Relaxed point defects in AgAu6Sc7O14 (P-1)

Each is one defect in a periodic cell, named by the atoms that it adds and removes. Nearby atoms may have rearranged, and its site needn't be the most stable one. Unless it was free, the lattice is the bulk crystal's, which may come from another functional.

Au in place of one O atom (Ag4Au25O55Sc28, charge +1), loosely relaxed in r2SCAN:
112
Lattice="7.9336 -6.6947 -6.1119 1.2198 -1.4081 12.2224 -7.9339 -8.103 6.1114" pbc="T T T"
O 5.516 -8.811 -4.075
Sc 6.083 -7.062 -3.027
O 4.265 -7.427 -2.084
O 3.678 -4.225 -2.05
Au 4.869 -10.561 0.011
Au 1.888 -9.491 -0.032
Au 7.292 -8.461 0.017
Ag 4.273 -7.443 0.02
Au 1.248 -6.348 0.021
Au 3.684 -4.255 -0.001
Au 0.629 -3.33 0.012
Ag 0.193 -0.62 -0.028
Au 2.403 -12.722 0.075
Au -0.447 -12.969 1.021
O 1.903 -9.49 2.003
O 7.285 -8.441 2.047
O -1.287 -8.291 1.988
O 3.665 -4.263 2.036
O 2.412 -12.749 2.136
O 4.88 -10.572 2.055
O 4.275 -7.399 2.124
O 1.238 -6.323 2.054
O -1.862 -5.261 2.056
O 0.611 -3.21 2.057
O 0.051 -14.827 2.189
Sc 0.018 -9.744 2.894
Sc -2.534 -11.996 2.991
Sc 3.05 -10.942 3.018
Sc -3.08 -8.784 3.036
Sc 5.478 -8.794 3.08
Sc 2.463 -7.743 3.077
Sc -0.613 -6.649 3.077
Sc 4.887 -5.653 3.082
Sc -3.699 -5.645 3.091
Sc 1.851 -4.592 3.079
Sc -1.24 -3.527 3.09
Sc 1.238 -1.473 3.085
Sc 0.729 -13.155 3.454
O -1.758 -10.266 3.897
O -1.26 -13.327 4.05
O 1.131 -11.21 3.984
O 0.581 -8.12 3.959
O -4.876 -9.192 4.082
O 3.634 -9.201 4.082
O -2.437 -7.05 4.082
O 6.111 -7.046 4.105
O 3.042 -5.987 4.107
O 0.003 -4.913 4.091
O -3.073 -3.859 4.081
O 2.486 -2.84 4.072
O -0.621 -1.781 4.093
Au -1.781 -10.238 5.979
Au -1.266 -13.38 6.099
Au 1.19 -11.218 6.053
Au -4.856 -9.189 6.109
Au 3.628 -9.175 6.111
Ag 0.599 -8.107 6.073
Au 6.051 -7.081 6.128
Au -2.423 -7.034 6.106
Au 3.031 -6.007 6.143
Au -0.002 -4.946 6.131
Au 2.484 -2.84 6.114
O -1.818 -10.23 8.039
O -1.257 -13.42 8.132
O 1.233 -11.242 8.099
O -4.902 -9.189 8.136
O 3.636 -9.153 8.145
O -2.423 -7.006 8.135
O 1.855 -14.446 8.192
O 4.258 -12.352 8.16
O 0.622 -8.085 8.179
O 6.027 -7.087 8.168
O 3.034 -6.01 8.182
O -0.017 -4.946 8.168
O 2.452 -2.828 8.154
Sc -0.593 -11.659 9.11
Sc -3.626 -10.575 9.118
Sc 4.869 -10.569 9.131
Sc 1.805 -9.499 9.14
Sc -1.218 -8.467 9.084
Sc -4.213 -7.44 9.126
Sc 0.595 -3.14 9.12
Sc 0.017 -14.77 9.229
Sc 2.397 -12.676 9.214
Sc 4.246 -7.437 9.216
Sc 1.194 -6.357 9.179
Sc -1.836 -5.273 9.213
Sc 3.62 -4.236 9.168
O 0.585 -12.994 10.103
O -0.035 -9.847 10.149
O -3.018 -8.838 10.086
O 1.202 -1.426 10.132
O -2.427 -11.959 10.156
O 3.047 -10.896 10.163
O 2.424 -7.761 10.209
O -0.644 -6.707 10.197
O -3.678 -5.653 10.188
O 1.808 -4.589 10.196
O -1.213 -3.514 10.193
O -5.972 -7.881 10.273
Au -2.486 -11.962 12.197
Au -0.091 -9.578 12.169
Ag -3.089 -8.805 12.21
Au -0.664 -6.674 12.236
Au -3.67 -5.653 12.232
Au -1.203 -3.524 12.226
Au -6.034 -7.812 12.295
Au 0.428 -12.069 12.514
O -2.506 -11.971 14.248
O -3.076 -8.797 14.335
Sc -4.896 -9.156 15.331
O -4.302 -7.384 16.364

Au in place of one O atom (Ag4Au25O55Sc28, charge +3), relaxed in r2SCAN:
112
Lattice="7.9336 -6.6947 -6.1119 1.2198 -1.4081 12.2224 -7.9339 -8.103 6.1114" pbc="T T T"
O 5.523 -8.83 -4.095
Sc 6.088 -7.085 -3.023
O 4.229 -7.46 -2.07
O 3.599 -4.279 -1.994
Au 2.926 -8.493 -0.162
Au 4.827 -10.534 -0.009
Ag 4.915 -6.849 0.044
Au 1.225 -6.343 -0.009
Au 3.626 -4.236 0.041
Au 0.583 -3.204 0.01
Ag -0.024 -0.079 0.021
Au 1.186 -10.175 0.549
O 4.846 -10.587 2.019
O 7.277 -8.474 2.035
O 1.248 -6.308 2.007
O -1.852 -5.323 2.037
O 0.597 -3.174 2.049
O -0.02 -14.817 2.128
O 2.448 -12.741 2.068
O -0.728 -11.705 2.091
O -1.311 -8.509 2.058
O 4.304 -7.34 2.145
O 3.672 -4.238 2.073
Sc -0.612 -6.74 2.999
Sc 0.59 -13.087 3.073
Sc -2.52 -12.026 3.128
Sc 3.111 -11.061 3.133
Sc -3.139 -8.813 3.083
Sc 5.468 -8.796 3.065
Sc 2.499 -7.612 3.102
Sc -3.681 -5.685 3.1
Sc 4.914 -5.617 3.123
Sc 1.819 -4.533 3.064
Sc -1.239 -3.557 3.051
Sc 1.197 -1.407 3.098
Sc -0.17 -9.914 3.151
O 0.666 -8.191 3.876
O 1.221 -11.227 3.997
O 3.553 -9.202 3.969
O -0.012 -4.985 4.05
O -1.215 -13.379 4.132
O -1.905 -10.237 4.128
O -4.945 -9.195 4.11
O -2.403 -7.07 4.087
O 6.124 -7.063 4.111
O 3.026 -5.949 4.111
O -3.077 -3.873 4.076
O 2.435 -2.817 4.094
O -0.636 -1.816 4.097
Au 3.583 -9.168 6.026
Ag 0.618 -8.126 6.042
Au 1.226 -11.243 6.071
Au -4.939 -9.189 6.135
Au 6.119 -7.069 6.142
Au -2.41 -7.036 6.114
Au -5.499 -6.037 6.149
Au 3.006 -5.999 6.146
Au -0.022 -4.976 6.09
Au 2.442 -2.83 6.13
Au -0.623 -1.808 6.122
Au -1.032 -13.219 6.159
Au -1.835 -10.211 6.16
O 4.285 -12.417 8.129
O 1.18 -11.314 8.121
O 3.649 -9.146 8.058
O -2.426 -7.058 8.141
O -0.003 -4.955 8.13
O 1.829 -14.447 8.157
O -1.198 -13.362 8.191
O -1.81 -10.249 8.183
O -4.914 -9.197 8.164
O 0.6 -8.118 8.175
O 6.101 -7.068 8.184
O 3.035 -6.022 8.173
O 2.43 -2.853 8.163
Sc 4.851 -10.594 9.048
Sc 1.823 -9.552 9.109
Sc -1.801 -5.307 9.129
Sc 0.016 -14.825 9.167
Sc 2.443 -12.678 9.185
Sc -0.6 -11.633 9.235
Sc -3.652 -10.567 9.199
Sc -1.204 -8.478 9.182
Sc -4.249 -7.476 9.155
Sc 4.26 -7.447 9.158
Sc 1.2 -6.388 9.15
Sc 3.61 -4.256 9.203
Sc 0.594 -3.177 9.171
O 3.059 -10.929 10.046
O -3.042 -8.821 10.141
O 1.189 -1.437 10.139
O 0.597 -13.081 10.237
O -2.44 -11.96 10.241
O 0.03 -9.878 10.214
O -6.083 -7.755 10.203
O 2.437 -7.792 10.197
O -0.627 -6.695 10.194
O -3.635 -5.679 10.181
O 1.78 -4.612 10.198
O -1.261 -3.541 10.167
Au -0.007 -9.899 12.249
Ag -3.062 -8.832 12.246
Au -6.08 -7.761 12.237
Au -0.626 -6.725 12.226
Au -3.634 -5.712 12.218
Au -1.212 -3.541 12.203
Au 0.413 -13.207 12.275
Au -2.476 -11.969 12.279
O -2.484 -12.012 14.318
O -3.08 -8.825 14.354
Sc -4.919 -9.173 15.295
O -4.302 -7.403 16.34

Au in place of one O atom (Ag4Au25O55Sc28, charge -1), loosely relaxed in r2SCAN:
112
Lattice="7.9336 -6.6947 -6.1119 1.2198 -1.4081 12.2224 -7.9339 -8.103 6.1114" pbc="T T T"
O 5.536 -8.857 -4.12
Sc 6.086 -7.075 -3.089
O 4.264 -7.398 -2.267
O 3.558 -4.291 -2.014
Au 2.743 -8.285 -0.163
Au 1.076 -6.144 -0.094
Au 4.812 -10.517 0.016
Ag 4.954 -6.949 -0.026
Au 3.625 -4.276 0.033
Au 0.581 -3.17 -0.004
Au 1.516 -10.134 1.158
O 7.289 -8.477 2.036
O 1.137 -6.224 1.971
O -1.873 -5.329 2.046
O 0.597 -3.168 2.049
O 0.007 -14.826 2.092
O 2.492 -12.824 2.091
O -0.788 -11.717 2.122
O 4.857 -10.607 2.084
O -1.319 -8.521 2.083
O 3.681 -4.266 2.077
O 4.426 -7.351 2.188
Sc 2.463 -7.737 2.662
Sc 0.59 -13.064 2.984
Sc -0.603 -6.745 3.005
Sc -1.249 -3.562 3.044
Sc -3.121 -8.814 3.104
Sc 5.451 -8.819 3.099
Sc -3.672 -5.662 3.137
Sc 1.812 -4.588 3.065
Sc 1.191 -1.42 3.092
Sc -2.502 -12.02 3.213
Sc 3.066 -11.041 3.193
Sc -0.111 -9.914 3.208
Sc 4.878 -5.674 3.184
O 0.699 -8.155 3.848
O 3.516 -9.174 3.938
O 2.97 -6.05 4.006
O -1.193 -13.414 4.133
O 1.191 -11.323 4.099
O -4.955 -9.197 4.112
O -2.408 -7.07 4.103
O 6.179 -7.073 4.127
O -0.029 -4.97 4.053
O -3.07 -3.863 4.059
O 2.433 -2.835 4.085
O -0.641 -1.806 4.078
O -1.929 -10.228 4.17
Au 3.556 -9.153 5.985
Ag 0.649 -8.102 6.001
Au 2.988 -6.018 6.044
Au 1.191 -11.294 6.137
Au -4.935 -9.2 6.144
Au -2.418 -7.077 6.131
Au 6.155 -7.036 6.144
Au -0.033 -4.965 6.083
Au 2.444 -2.83 6.12
Au -0.603 -1.828 6.113
Au -1.05 -13.244 6.171
Au -1.85 -10.227 6.197
Au -5.489 -6.048 6.163
O 3.612 -9.157 8.022
O 4.289 -12.422 8.148
O 0.563 -8.131 8.141
O 3.025 -5.969 8.083
O -0.015 -4.941 8.118
O 1.841 -14.44 8.16
O -1.206 -13.355 8.218
O 1.142 -11.31 8.169
O -1.806 -10.272 8.218
O -4.902 -9.213 8.178
O -2.443 -7.097 8.162
O 6.123 -6.989 8.164
O 2.44 -2.831 8.152
Sc 0.013 -14.818 9.15
Sc 4.85 -10.573 9.099
Sc 1.829 -9.536 9.133
Sc 4.259 -7.437 9.061
Sc 1.193 -6.383 9.1
Sc -1.83 -5.311 9.101
Sc 2.449 -12.655 9.202
Sc -3.656 -10.599 9.182
Sc -1.204 -8.483 9.194
Sc -4.254 -7.489 9.222
Sc 3.613 -4.257 9.177
Sc 0.592 -3.173 9.157
Sc -0.604 -11.647 9.296
O 3.047 -10.922 10.016
O 2.418 -7.725 10.077
O 1.197 -1.432 10.119
O 0.026 -9.866 10.235
O -3.038 -8.867 10.164
O -6.11 -7.773 10.208
O -0.624 -6.695 10.17
O -3.614 -5.717 10.208
O 1.785 -4.597 10.164
O -1.223 -3.563 10.167
O 0.63 -13.075 10.25
O -2.456 -11.972 10.269
Au -6.083 -7.773 12.239
Au -0.642 -6.725 12.219
Au -3.633 -5.723 12.24
Au -1.195 -3.551 12.193
Ag 1.22 -1.467 12.216
Au 0.543 -13.101 12.298
Au -2.464 -11.982 12.307
Au -0.019 -9.901 12.272
Ag -3.038 -8.84 12.269
O -2.473 -12.006 14.344
O -3.073 -8.818 14.376
Sc -4.908 -9.16 15.302
O -4.308 -7.399 16.353

Au in place of one O atom (Ag4Au25O55Sc28, charge -3), loosely relaxed in r2SCAN:
112
Lattice="7.9336 -6.6947 -6.1119 1.2198 -1.4081 12.2224 -7.9339 -8.103 6.1114" pbc="T T T"
O 5.523 -8.864 -4.083
Sc 6.139 -7.056 -3.135
O 4.307 -7.449 -2.116
O 3.733 -4.314 -2.048
Ag 4.274 -7.475 -0.04
Au 3.684 -4.259 -0.004
Au 0.584 -3.207 0.041
Au 1.857 -9.494 0.063
Au 1.258 -6.356 0.053
Au -0.095 -11.461 1.236
O 4.908 -10.628 2.041
O 7.328 -8.524 2.014
O 4.228 -7.48 2.036
O 3.585 -4.205 2.03
O 0.06 -14.822 2.087
O 2.538 -12.781 2.068
O 1.913 -9.409 2.101
O -1.204 -8.47 2.108
O 1.264 -6.334 2.08
O -1.853 -5.294 2.085
O 0.586 -3.222 2.064
Sc -2.474 -11.971 2.733
Sc 4.909 -5.654 2.838
Sc 3.048 -10.949 2.958
Sc 5.488 -8.824 3.011
Sc -0.588 -6.71 3.007
Sc 1.239 -1.435 2.973
Sc -3.056 -8.834 3.105
Sc 1.854 -4.577 3.118
Sc -1.215 -3.542 3.112
Sc 0.694 -13.139 3.189
Sc 2.496 -7.726 3.158
Sc -3.672 -5.673 3.166
Sc 0.071 -9.793 3.309
O -1.248 -13.312 3.891
O 6.06 -7.1 3.943
O -1.771 -10.324 4.027
O 1.296 -11.303 4.093
O 3.673 -9.228 4.089
O 0.654 -7.997 4.104
O -2.369 -7.045 4.123
O 3.136 -5.942 4.087
O -0.007 -4.953 4.098
O -3.054 -3.855 4.097
O 2.343 -2.828 4.107
O -0.614 -1.772 4.057
O -4.905 -9.151 4.199
Au -1.212 -13.443 5.916
Au 5.887 -7.304 6.014
Au 1.327 -11.229 6.111
Au -1.788 -10.241 6.069
Au 3.64 -9.209 6.137
Au -2.358 -7.028 6.14
Au 3.114 -5.94 6.139
Au 0.029 -4.957 6.147
Au -3.045 -3.889 6.125
Au -0.613 -1.811 6.093
Au -4.862 -9.207 6.211
Ag 0.684 -8.032 6.195
Au -5.515 -6.023 6.159
Au 2.29 -2.826 6.183
O -1.163 -13.555 7.924
O 1.917 -14.51 8.134
O 1.354 -11.181 8.121
O -1.824 -10.15 8.096
O 6.031 -7.181 8.098
O 4.313 -12.366 8.162
O -4.816 -9.248 8.225
O 3.618 -9.196 8.189
O -2.352 -7.015 8.161
O 3.065 -5.986 8.192
O 0.019 -4.963 8.193
O 0.677 -8.118 8.28
O 2.441 -2.86 8.251
Sc -0.581 -11.692 8.898
Sc 4.888 -10.577 9.137
Sc -4.18 -7.466 9.143
Sc 0.032 -14.814 9.161
Sc 2.421 -12.699 9.151
Sc -1.176 -8.497 9.181
Sc 4.297 -7.441 9.185
Sc 1.245 -6.357 9.194
Sc -1.802 -5.302 9.234
Sc 0.631 -3.152 9.219
Sc 1.822 -9.53 9.327
Sc 3.691 -4.246 9.306
Sc -3.58 -10.619 9.462
O -2.293 -12.137 9.801
O 0.614 -13.021 9.909
O -2.963 -8.731 10.13
O 3.092 -10.963 10.24
O -0.029 -9.969 10.166
O -5.996 -7.836 10.203
O 2.483 -7.747 10.247
O -0.586 -6.698 10.234
O -3.653 -5.639 10.187
O 1.803 -4.608 10.245
O -1.223 -3.524 10.191
O 1.197 -1.419 10.172
Au -1.019 -12.922 12.02
Ag 0.79 -15.28 12.2
Au -2.987 -11.137 12.183
Au -0.087 -10.003 12.247
Au -6.014 -7.817 12.229
Au -3.639 -5.627 12.23
Au -1.19 -3.546 12.223
Ag -3.035 -8.448 12.303
Au -0.6 -6.719 12.269
O -2.532 -11.93 14.487
O -3.045 -8.784 14.468
Sc -4.889 -9.191 15.372
O -4.323 -7.363 16.362

Au in place of one O atom (Ag4Au25O55Sc28, charge +2, atomic moments summing to 0.9 μB), loosely relaxed in r2SCAN:
112
Lattice="7.9336 -6.6947 -6.1119 1.2198 -1.4081 12.2224 -7.9339 -8.103 6.1114" pbc="T T T"
O 5.513 -8.84 -4.097
Sc 6.088 -7.083 -3.07
O 4.262 -7.417 -2.1
O 3.593 -4.276 -2
Au 4.848 -10.547 0.008
Ag 4.813 -6.92 -0.026
Au 1.212 -6.31 -0.015
Au 3.623 -4.234 0.038
Au 0.588 -3.201 0.007
Au 2.831 -8.536 0.175
Au 1.138 -10.307 0.657
O 4.873 -10.597 2.042
O 7.285 -8.48 2.024
O 1.226 -6.269 2.009
O -1.852 -5.319 2.046
O -0.004 -14.811 2.108
O 2.46 -12.759 2.073
O -0.746 -11.723 2.089
O -1.312 -8.501 2.06
O 4.368 -7.308 2.113
O 3.67 -4.236 2.073
O 0.601 -3.171 2.05
Sc 2.5 -7.625 3.005
Sc -0.609 -6.735 3.005
Sc -1.242 -3.552 3.047
Sc 0.592 -13.084 3.067
Sc -2.519 -12.025 3.141
Sc 3.109 -11.045 3.111
Sc -0.158 -9.906 3.147
Sc -3.132 -8.805 3.081
Sc 5.479 -8.799 3.061
Sc -3.676 -5.672 3.106
Sc 4.918 -5.612 3.135
Sc 1.819 -4.534 3.083
Sc 1.197 -1.404 3.088
O 3.555 -9.182 3.95
O 0.684 -8.183 3.86
O 1.22 -11.236 4.001
O -1.221 -13.398 4.122
O -1.899 -10.235 4.123
O -4.942 -9.193 4.106
O -2.402 -7.068 4.092
O 6.134 -7.065 4.101
O 3.026 -5.976 4.082
O -0.013 -4.975 4.058
O -3.069 -3.868 4.086
O 2.442 -2.807 4.089
O -0.637 -1.802 4.081
Au 3.586 -9.166 6.017
Ag 0.655 -8.14 6.032
Au -1.092 -13.274 6.148
Au 1.213 -11.256 6.075
Au -4.93 -9.187 6.134
Au 6.102 -7.077 6.128
Au -2.409 -7.047 6.122
Au -5.479 -6.08 6.147
Au 3.008 -6.009 6.121
Au -0.02 -4.974 6.096
Au 2.448 -2.823 6.126
Au -0.626 -1.803 6.109
Au -1.83 -10.217 6.155
O 4.289 -12.403 8.149
O 1.179 -11.312 8.127
O 3.651 -9.149 8.058
O -0.002 -4.956 8.135
O 1.841 -14.434 8.157
O -1.208 -13.361 8.181
O -1.807 -10.247 8.178
O -4.908 -9.187 8.164
O 0.603 -8.12 8.17
O -2.426 -7.057 8.153
O 6.099 -7.047 8.164
O 3.034 -6.01 8.152
O 2.437 -2.847 8.158
Sc 0.019 -14.822 9.134
Sc 4.844 -10.582 9.124
Sc 1.836 -9.551 9.129
Sc 4.259 -7.445 9.134
Sc 1.206 -6.39 9.142
Sc -1.799 -5.307 9.145
Sc 2.452 -12.659 9.208
Sc -0.596 -11.631 9.228
Sc -3.649 -10.563 9.181
Sc -1.197 -8.476 9.178
Sc -4.245 -7.469 9.18
Sc 3.616 -4.253 9.196
Sc 0.601 -3.176 9.167
O 3.06 -10.916 10.059
O -3.035 -8.826 10.142
O 1.191 -1.43 10.123
O 0.583 -13.089 10.225
O -2.439 -11.949 10.237
O 0.027 -9.879 10.211
O -6.09 -7.758 10.206
O 2.445 -7.779 10.183
O -0.618 -6.698 10.194
O -3.643 -5.666 10.19
O 1.788 -4.608 10.192
O -1.244 -3.533 10.169
Au -0.024 -9.898 12.246
Ag -3.052 -8.823 12.248
Au -6.081 -7.758 12.239
Au -0.622 -6.721 12.23
Au -3.644 -5.691 12.233
Au -1.209 -3.539 12.205
Ag 1.208 -1.478 12.226
Au 0.348 -13.251 12.26
Au -2.479 -11.963 12.277
O -2.48 -12.008 14.317
O -3.073 -8.816 14.355
Sc -4.913 -9.165 15.29
O -4.298 -7.407 16.342

Au in place of one O atom (Ag4Au25O55Sc28, charge -2, atomic moments summing to 0.7 μB), loosely relaxed in r2SCAN:
112
Lattice="7.9336 -6.6947 -6.1119 1.2198 -1.4081 12.2224 -7.9339 -8.103 6.1114" pbc="T T T"
O 5.532 -8.84 -4.057
Sc 6.12 -7.047 -3.068
O 4.286 -7.422 -2.11
O 3.713 -4.312 -2.037
Au 1.867 -9.506 0.005
Au 7.287 -8.481 0.017
Ag 4.273 -7.448 -0.023
Au 1.252 -6.359 0.018
Au 3.678 -4.252 0.007
Au 0.568 -3.192 0.048
Ag -0.007 -14.723 0.058
Au -0.039 -11.787 1.019
O 1.933 -9.472 2.039
O 7.318 -8.494 2.047
O -1.259 -8.44 2.037
O 3.599 -4.209 2.042
O 2.572 -12.764 2.104
O 4.919 -10.602 2.066
O 4.256 -7.463 2.063
O 1.255 -6.347 2.051
O -1.853 -5.278 2.077
O 0.577 -3.212 2.075
O 0.056 -14.835 2.155
Sc -2.513 -11.958 2.818
Sc 4.913 -5.641 2.902
Sc 3.084 -10.95 3.024
Sc 0.057 -9.791 2.999
Sc -0.6 -6.708 2.996
Sc 1.244 -1.458 3.042
Sc 5.496 -8.8 3.054
Sc 2.487 -7.74 3.114
Sc 1.844 -4.596 3.089
Sc -1.221 -3.543 3.125
Sc 0.713 -13.136 3.242
Sc -3.069 -8.825 3.159
Sc -3.671 -5.66 3.163
O -1.239 -13.291 3.925
O 1.228 -11.258 4.014
O -1.7 -10.313 3.966
O 0.619 -8.107 4
O 6.106 -7.059 4.008
O 3.668 -9.203 4.089
O -2.362 -7.033 4.122
O 3.102 -5.973 4.083
O -0.007 -4.977 4.092
O -3.058 -3.846 4.111
O 2.326 -2.862 4.11
O -0.627 -1.775 4.095
O -4.943 -9.122 4.216
Au -1.211 -13.417 5.955
Au -1.76 -10.246 6.024
Au 6.066 -7.182 6.048
Au 4.298 -12.31 6.141
Au 1.284 -11.238 6.055
Au 3.651 -9.174 6.122
Ag 0.653 -8.091 6.107
Au -2.363 -7.024 6.138
Au 3.101 -5.946 6.133
Au 0.008 -4.973 6.142
Au -3.037 -3.871 6.145
Au -4.893 -9.192 6.227
Au -5.439 -6.024 6.176
Au 2.135 -2.813 6.19
O -1.169 -13.529 7.966
O 1.334 -11.219 8.081
O -1.822 -10.177 8.058
O 6.073 -7.138 8.104
O 1.905 -14.475 8.153
O 4.31 -12.36 8.178
O -4.836 -9.248 8.241
O 3.644 -9.179 8.158
O 0.672 -8.099 8.208
O -2.369 -7.006 8.158
O 3.064 -5.965 8.186
O 0.009 -4.945 8.188
O 2.4 -2.841 8.261
Sc -0.578 -11.688 8.955
Sc 4.891 -10.569 9.14
Sc -1.179 -8.497 9.116
Sc 0.036 -14.778 9.18
Sc 2.416 -12.684 9.187
Sc 1.824 -9.515 9.228
Sc -4.172 -7.473 9.162
Sc 4.287 -7.427 9.157
Sc 1.236 -6.359 9.172
Sc -1.797 -5.299 9.237
Sc 0.607 -3.149 9.227
Sc 3.654 -4.229 9.318
Sc -3.593 -10.623 9.429
O -2.299 -12.107 9.852
O 0.618 -13.02 10.001
O -0.009 -9.935 10.123
O -2.943 -8.762 10.118
O 3.079 -10.926 10.196
O -5.985 -7.839 10.227
O 2.475 -7.752 10.207
O -0.582 -6.71 10.212
O -3.638 -5.645 10.214
O 1.775 -4.607 10.249
O -1.23 -3.52 10.213
O 1.197 -1.388 10.185
Au -1.096 -12.637 12.221
Au -3.202 -11.133 12.204
Au -0.07 -9.907 12.186
Au -6.006 -7.794 12.25
Au -1.195 -3.524 12.246
Ag -2.958 -8.438 12.293
Au -0.583 -6.697 12.254
O -2.562 -11.905 14.548
O -3.034 -8.784 14.462
Sc -4.878 -9.168 15.334
O -4.306 -7.365 16.372

Au in place of one O atom (Ag4Au25O55Sc28, charge -4, atomic moments summing to 0.7 μB), loosely relaxed in r2SCAN:
112
Lattice="7.9336 -6.6947 -6.1119 1.2198 -1.4081 12.2224 -7.9339 -8.103 6.1114" pbc="T T T"
O 5.519 -8.86 -4.072
Sc 6.145 -7.057 -3.103
O 4.298 -7.449 -2.102
O 3.739 -4.321 -2.048
Au 2.396 -12.715 0.042
Ag 4.269 -7.484 -0.029
Au 1.256 -6.358 0.047
Au 3.691 -4.261 -0.007
Au 0.583 -3.21 0.046
Au 1.851 -9.493 0.054
Au -0.115 -11.482 1.191
O 7.325 -8.517 2.031
O 4.233 -7.48 2.044
O 3.592 -4.21 2.025
O 0.044 -14.888 2.12
O 2.593 -12.77 2.076
O 4.916 -10.626 2.051
O 1.93 -9.407 2.092
O -1.225 -8.439 2.108
O 1.268 -6.335 2.073
O -1.866 -5.294 2.087
O 0.588 -3.225 2.068
Sc -2.469 -11.963 2.701
Sc 4.912 -5.653 2.84
Sc 3.05 -10.951 2.963
Sc 5.49 -8.824 3.021
Sc -0.591 -6.708 3.005
Sc 1.24 -1.447 3.016
Sc 0.695 -13.147 3.111
Sc -3.059 -8.828 3.103
Sc 1.857 -4.584 3.112
Sc -1.218 -3.547 3.1
Sc 2.494 -7.729 3.16
Sc -3.681 -5.676 3.2
Sc 0.059 -9.799 3.258
O -1.235 -13.298 3.88
O -1.77 -10.327 4.008
O 6.056 -7.098 3.951
O 1.278 -11.311 4.064
O 3.674 -9.225 4.094
O 0.654 -8 4.087
O -2.361 -7.044 4.131
O 3.139 -5.946 4.089
O -0.005 -4.95 4.094
O -3.051 -3.848 4.107
O 2.354 -2.854 4.105
O -0.622 -1.798 4.081
O -4.911 -9.149 4.214
Au -1.201 -13.441 5.911
Au 5.935 -7.313 6.023
Au 4.302 -12.289 6.129
Au 1.316 -11.23 6.084
Au -1.784 -10.244 6.051
Au 3.647 -9.203 6.139
Au -2.36 -7.018 6.146
Au 3.119 -5.948 6.141
Au 0.037 -4.955 6.144
Au -3.045 -3.895 6.134
Au -0.615 -1.823 6.113
Au -4.874 -9.203 6.225
Ag 0.668 -8.051 6.176
Au 2.303 -2.829 6.192
O -1.161 -13.558 7.926
O 1.901 -14.511 8.134
O 1.347 -11.182 8.099
O -1.823 -10.16 8.079
O 6.037 -7.199 8.105
O 4.318 -12.358 8.168
O -4.827 -9.249 8.238
O 3.623 -9.197 8.189
O -2.348 -7.006 8.165
O 3.069 -5.986 8.195
O 0.019 -4.968 8.192
O 0.685 -8.114 8.262
O 2.449 -2.875 8.267
Sc -0.582 -11.692 8.903
Sc 2.416 -12.699 9.134
Sc 0.033 -14.812 9.197
Sc 4.887 -10.577 9.151
Sc -1.174 -8.499 9.16
Sc -4.178 -7.467 9.156
Sc 4.301 -7.44 9.183
Sc 1.247 -6.36 9.188
Sc -1.798 -5.303 9.243
Sc 0.635 -3.157 9.209
Sc 1.82 -9.532 9.311
Sc 3.693 -4.247 9.328
Sc -3.578 -10.612 9.462
O -2.299 -12.134 9.808
O 0.615 -13.007 9.912
O -0.023 -9.966 10.147
O -2.941 -8.732 10.101
O 3.081 -10.963 10.232
O -5.996 -7.828 10.199
O 2.48 -7.752 10.241
O -0.58 -6.707 10.233
O -3.643 -5.629 10.203
O -1.216 -3.527 10.198
O 1.198 -1.439 10.159
O 1.795 -4.62 10.251
Au -1.068 -12.899 12.038
Ag 0.871 -15.291 12.196
Au -2.961 -11.041 12.187
Au -0.096 -10.017 12.239
Au -6.031 -7.813 12.226
Au -1.185 -3.546 12.231
Ag -3.125 -8.375 12.305
Au -0.607 -6.732 12.27
O -2.552 -11.922 14.495
O -3.045 -8.78 14.5
Sc -4.889 -9.192 15.371
O -4.339 -7.353 16.345
